Relaxed structures: InP0.875Sb0.125/Zn0.3125Mg0.6875Se on InP(110)

Each layer is strained to the substrate's lattice, and an alloy is one quasirandom cell.

A superlattice of the two layers (In32Mg22P28Sb4Se32Zn10), relaxed in r2SCAN:
128
Lattice="8.3226 0 0 0 11.77 0 0 0 33.4698" pbc="T T T"
P 2.076 4.324 0.953
P 6.237 10.341 0.98
P 6.234 4.349 1.057
P 2.083 10.309 1.067
In 0.006 5.748 1.152
In 4.143 5.768 1.165
In 0.01 11.742 1.206
In 4.149 11.76 1.165
In 6.245 8.741 2.942
P 4.138 1.574 3.14
P 0.027 7.338 3.112
P 0.02 1.56 3.206
In 6.246 3.014 3.225
In 2.072 3.051 3.156
P 4.128 7.338 3.161
In 2.067 8.861 3.151
In 4.028 0.015 5.124
Sb 6.273 10.246 5.241
In 0.11 0.16 5.335
P 2.057 4.51 5.273
P 6.269 4.502 5.311
In 4.167 5.951 5.327
In 8.318 6.006 5.286
P 2.031 10.267 5.29
Sb 4.158 1.498 7.428
In 1.982 3.138 7.428
In 6.368 3.106 7.442
P 0.031 1.537 7.48
P 0.026 7.366 7.461
P 4.137 7.356 7.472
In 2.086 8.881 7.452
In 6.238 8.778 7.561
In 0.016 0.056 9.592
P 2.066 4.474 9.575
P 6.264 4.481 9.588
In 0.022 5.937 9.574
In 4.146 5.906 9.571
P 2.06 10.293 9.594
P 6.276 10.3 9.593
In 4.163 11.71 9.7
In 6.263 8.734 11.58
P 0.024 1.54 11.69
P 4.147 1.559 11.667
In 2.075 3.034 11.665
In 6.257 3.005 11.684
P 0.03 7.334 11.676
P 4.14 7.342 11.68
In 2.064 8.841 11.688
In 4.025 0.104 13.725
P 2.069 4.483 13.796
P 6.264 4.473 13.795
In 4.169 5.948 13.84
In 0.002 5.973 13.824
P 2.051 10.316 13.778
Sb 6.258 10.317 13.812
In 0.121 0.188 13.858
In 6.352 2.982 15.849
In 2.088 8.816 15.842
In 1.996 3.063 15.899
P 0.045 7.321 15.986
P 4.121 7.31 15.996
In 6.24 8.68 16.006
Sb 4.14 1.408 16.135
P 0.046 1.481 16.059
Zn 0.025 0.059 17.953
Se 6.268 4.467 18.088
Mg 4.135 5.921 18.069
Mg 0.026 5.961 18.072
Se 2.04 10.29 18.111
Se 6.297 10.339 18.111
Se 2.056 4.439 18.181
Zn 4.15 11.615 18.178
Se 8.319 1.317 20.111
Se 4.174 1.361 20.125
Mg 6.259 2.837 20.082
Zn 2.049 8.838 20.131
Mg 2.071 2.799 20.155
Se 0.054 7.393 20.181
Se 4.103 7.436 20.152
Mg 6.269 8.845 20.188
Se 2.023 10.283 22.132
Se 6.234 4.353 22.152
Mg 0.022 5.811 22.202
Mg 4.136 5.841 22.182
Se 6.301 10.363 22.229
Zn 0.027 11.735 22.182
Mg 4.138 11.726 22.234
Se 2.086 4.283 22.253
Se 0.063 1.379 24.238
Mg 6.248 2.858 24.244
Se 8.318 7.337 24.249
Se 4.161 7.363 24.238
Mg 2.063 8.827 24.244
Se 4.093 1.436 24.317
Zn 2.063 2.849 24.269
Mg 6.255 8.838 24.263
Se 2.07 4.319 26.254
Se 6.241 4.389 26.295
Mg 0.019 5.845 26.303
Mg 4.132 5.855 26.3
Se 2.081 10.324 26.339
Se 6.238 10.402 26.282
Zn 0.025 11.729 26.284
Zn 4.134 11.741 26.298
Se 0 1.335 28.34
Se 4.162 1.39 28.296
Mg 2.069 2.835 28.34
Mg 6.253 2.849 28.329
Se 0.056 7.396 28.343
Zn 2.059 8.853 28.333
Mg 6.251 8.856 28.325
Se 4.094 7.417 28.352
Se 2.077 4.305 30.44
Se 6.239 4.387 30.371
Mg 0.027 5.832 30.385
Mg 4.128 5.84 30.391
Se 2.019 10.257 30.36
Se 6.299 10.344 30.396
Zn 0.029 11.717 30.388
Mg 4.132 11.71 30.383
Se 0.066 1.435 32.394
Se 4.09 1.496 32.424
Zn 2.059 2.941 32.534
Mg 6.252 2.909 32.471
Se 8.315 7.326 32.464
Se 4.161 7.352 32.466
Mg 2.061 8.839 32.506
Mg 6.255 8.85 32.457
